Relaxed structures from a DFT study of a single Cu adatom at a close-packed step of Cu(100)

They can include metastable forms and reference structures, such as a clean host or a free molecule. Learned potentials proposed many of the starting structures, and made any amorphous part.

A clean slab (Cu80), relaxed in r2SCAN+rVV10 with the first 40 atoms held:
80
Lattice="10.0709 0 0 1.2589 11.4688 0 0 0 22.9" pbc="T T F"
Cu 1.259 7.6 2
Cu 3.777 7.6 2
Cu 6.294 7.6 2
Cu 8.812 7.6 2
Cu 1.259 10.087 2.391
Cu 3.777 10.087 2.391
Cu 6.294 10.087 2.391
Cu 8.812 10.087 2.391
Cu 2.518 1.105 2.782
Cu 5.035 1.105 2.782
Cu 7.553 1.105 2.782
Cu 10.071 1.105 2.782
Cu 2.518 3.593 3.172
Cu 5.035 3.593 3.172
Cu 7.553 3.593 3.172
Cu 10.071 3.593 3.172
Cu 2.518 6.08 3.563
Cu 5.035 6.08 3.563
Cu 7.553 6.08 3.563
Cu 10.071 6.08 3.563
Cu 2.518 8.567 3.954
Cu 5.035 8.567 3.954
Cu 7.553 8.567 3.954
Cu 10.071 8.567 3.954
Cu 2.518 11.054 4.345
Cu 5.035 11.054 4.345
Cu 7.553 11.054 4.345
Cu 10.071 11.054 4.345
Cu 1.259 2.073 4.736
Cu 3.777 2.073 4.736
Cu 6.294 2.073 4.736
Cu 8.812 2.073 4.736
Cu 1.259 4.56 5.127
Cu 3.777 4.56 5.127
Cu 6.294 4.56 5.127
Cu 8.812 4.56 5.127
Cu 1.259 7.047 5.517
Cu 3.777 7.047 5.517
Cu 6.294 7.047 5.517
Cu 8.812 7.047 5.517
Cu 1.259 9.536 5.915
Cu 3.777 9.536 5.915
Cu 6.295 9.536 5.915
Cu 8.812 9.536 5.915
Cu 2.519 0.532 6.322
Cu 5.037 0.532 6.322
Cu 7.555 0.532 6.322
Cu 10.072 0.532 6.322
Cu 2.518 3.023 6.699
Cu 5.036 3.023 6.699
Cu 7.554 3.023 6.699
Cu 10.071 3.023 6.699
Cu 2.518 5.512 7.08
Cu 5.036 5.512 7.08
Cu 7.554 5.512 7.08
Cu 10.072 5.512 7.08
Cu 2.519 8.004 7.463
Cu 5.037 8.004 7.463
Cu 7.554 8.004 7.463
Cu 10.072 8.004 7.463
Cu 2.519 10.529 7.916
Cu 5.037 10.529 7.916
Cu 7.554 10.529 7.916
Cu 10.072 10.529 7.916
Cu 1.26 1.53 8.233
Cu 3.778 1.53 8.233
Cu 6.296 1.53 8.233
Cu 8.814 1.53 8.233
Cu 1.26 4.002 8.602
Cu 3.778 4.002 8.602
Cu 6.296 4.002 8.602
Cu 8.814 4.002 8.602
Cu 1.261 6.473 8.982
Cu 3.779 6.473 8.982
Cu 6.296 6.473 8.982
Cu 8.814 6.473 8.982
Cu 1.259 8.939 9.319
Cu 3.776 8.939 9.319
Cu 6.294 8.939 9.319
Cu 8.812 8.939 9.319

A clean slab (Cu80), relaxed in PBEsol with the first 40 atoms held:
80
Lattice="10.08 0 0 1.26 11.4791 0 0 0 22.9206" pbc="T T F"
Cu 1.26 7.607 2.002
Cu 3.78 7.607 2.002
Cu 6.3 7.607 2.002
Cu 8.82 7.607 2.002
Cu 1.26 10.096 2.393
Cu 3.78 10.096 2.393
Cu 6.3 10.096 2.393
Cu 8.82 10.096 2.393
Cu 2.52 1.106 2.784
Cu 5.04 1.106 2.784
Cu 7.56 1.106 2.784
Cu 10.08 1.106 2.784
Cu 2.52 3.596 3.175
Cu 5.04 3.596 3.175
Cu 7.56 3.596 3.175
Cu 10.08 3.596 3.175
Cu 2.52 6.085 3.566
Cu 5.04 6.085 3.566
Cu 7.56 6.085 3.566
Cu 10.08 6.085 3.566
Cu 2.52 8.575 3.958
Cu 5.04 8.575 3.958
Cu 7.56 8.575 3.958
Cu 10.08 8.575 3.958
Cu 2.52 11.064 4.349
Cu 5.04 11.064 4.349
Cu 7.56 11.064 4.349
Cu 10.08 11.064 4.349
Cu 1.26 2.075 4.74
Cu 3.78 2.075 4.74
Cu 6.3 2.075 4.74
Cu 8.82 2.075 4.74
Cu 1.26 4.564 5.131
Cu 3.78 4.564 5.131
Cu 6.3 4.564 5.131
Cu 8.82 4.564 5.131
Cu 1.26 7.053 5.522
Cu 3.78 7.053 5.522
Cu 6.3 7.053 5.522
Cu 8.82 7.053 5.522
Cu 1.26 9.545 5.919
Cu 3.78 9.545 5.919
Cu 6.3 9.545 5.919
Cu 8.82 9.545 5.919
Cu 2.521 0.532 6.326
Cu 5.041 0.532 6.326
Cu 7.561 0.532 6.326
Cu 10.081 0.532 6.326
Cu 2.521 3.027 6.701
Cu 5.041 3.027 6.701
Cu 7.561 3.027 6.701
Cu 10.081 3.027 6.701
Cu 2.521 5.518 7.083
Cu 5.041 5.518 7.083
Cu 7.561 5.518 7.083
Cu 10.081 5.518 7.083
Cu 2.521 8.011 7.465
Cu 5.041 8.011 7.465
Cu 7.561 8.011 7.465
Cu 10.081 8.011 7.465
Cu 2.521 10.54 7.921
Cu 5.041 10.54 7.921
Cu 7.561 10.54 7.921
Cu 10.081 10.54 7.921
Cu 1.262 1.534 8.23
Cu 3.781 1.534 8.23
Cu 6.301 1.534 8.23
Cu 8.821 1.534 8.23
Cu 1.262 4.007 8.602
Cu 3.781 4.007 8.602
Cu 6.301 4.007 8.602
Cu 8.822 4.007 8.602
Cu 1.262 6.48 8.982
Cu 3.782 6.48 8.982
Cu 6.302 6.48 8.982
Cu 8.822 6.48 8.982
Cu 1.26 8.946 9.318
Cu 3.78 8.946 9.318
Cu 6.3 8.946 9.318
Cu 8.82 8.946 9.318

A clean slab (Cu80), relaxed in RPBE with the first 40 atoms held:
80
Lattice="10.3891 0 0 1.2986 11.8312 0 0 0 23.6236" pbc="T T F"
Cu 1.299 7.84 2.063
Cu 3.896 7.84 2.063
Cu 6.493 7.84 2.063
Cu 9.091 7.84 2.063
Cu 1.299 10.406 2.466
Cu 3.896 10.406 2.466
Cu 6.493 10.406 2.466
Cu 9.091 10.406 2.466
Cu 2.597 1.14 2.87
Cu 5.195 1.14 2.87
Cu 7.792 1.14 2.87
Cu 10.389 1.14 2.87
Cu 2.597 3.706 3.273
Cu 5.195 3.706 3.273
Cu 7.792 3.706 3.273
Cu 10.389 3.706 3.273
Cu 2.597 6.272 3.676
Cu 5.195 6.272 3.676
Cu 7.792 6.272 3.676
Cu 10.389 6.272 3.676
Cu 2.597 8.838 4.079
Cu 5.195 8.838 4.079
Cu 7.792 8.838 4.079
Cu 10.389 8.838 4.079
Cu 2.597 11.403 4.482
Cu 5.195 11.403 4.482
Cu 7.792 11.403 4.482
Cu 10.389 11.403 4.482
Cu 1.299 2.138 4.886
Cu 3.896 2.138 4.886
Cu 6.493 2.138 4.886
Cu 9.091 2.138 4.886
Cu 1.299 4.704 5.289
Cu 3.896 4.704 5.289
Cu 6.493 4.704 5.289
Cu 9.091 4.704 5.289
Cu 1.299 7.27 5.692
Cu 3.896 7.27 5.692
Cu 6.493 7.27 5.692
Cu 9.091 7.27 5.692
Cu 1.299 9.833 6.096
Cu 3.896 9.833 6.096
Cu 6.493 9.833 6.096
Cu 9.091 9.833 6.096
Cu 2.598 0.543 6.519
Cu 5.196 0.543 6.519
Cu 7.793 0.543 6.519
Cu 10.39 0.543 6.519
Cu 2.598 3.121 6.905
Cu 5.195 3.121 6.905
Cu 7.792 3.121 6.905
Cu 10.39 3.121 6.905
Cu 2.598 5.688 7.302
Cu 5.195 5.688 7.302
Cu 7.792 5.688 7.302
Cu 10.39 5.688 7.302
Cu 2.598 8.257 7.7
Cu 5.195 8.257 7.7
Cu 7.793 8.257 7.7
Cu 10.39 8.257 7.7
Cu 2.598 10.857 8.158
Cu 5.195 10.857 8.158
Cu 7.792 10.857 8.158
Cu 10.389 10.857 8.158
Cu 1.3 1.581 8.474
Cu 3.897 1.581 8.474
Cu 6.494 1.581 8.474
Cu 9.092 1.581 8.474
Cu 1.3 4.129 8.863
Cu 3.897 4.129 8.863
Cu 6.494 4.129 8.863
Cu 9.092 4.129 8.863
Cu 1.3 6.676 9.259
Cu 3.898 6.676 9.259
Cu 6.495 6.676 9.259
Cu 9.092 6.676 9.259
Cu 1.298 9.221 9.611
Cu 3.896 9.221 9.611
Cu 6.493 9.221 9.611
Cu 9.09 9.221 9.611
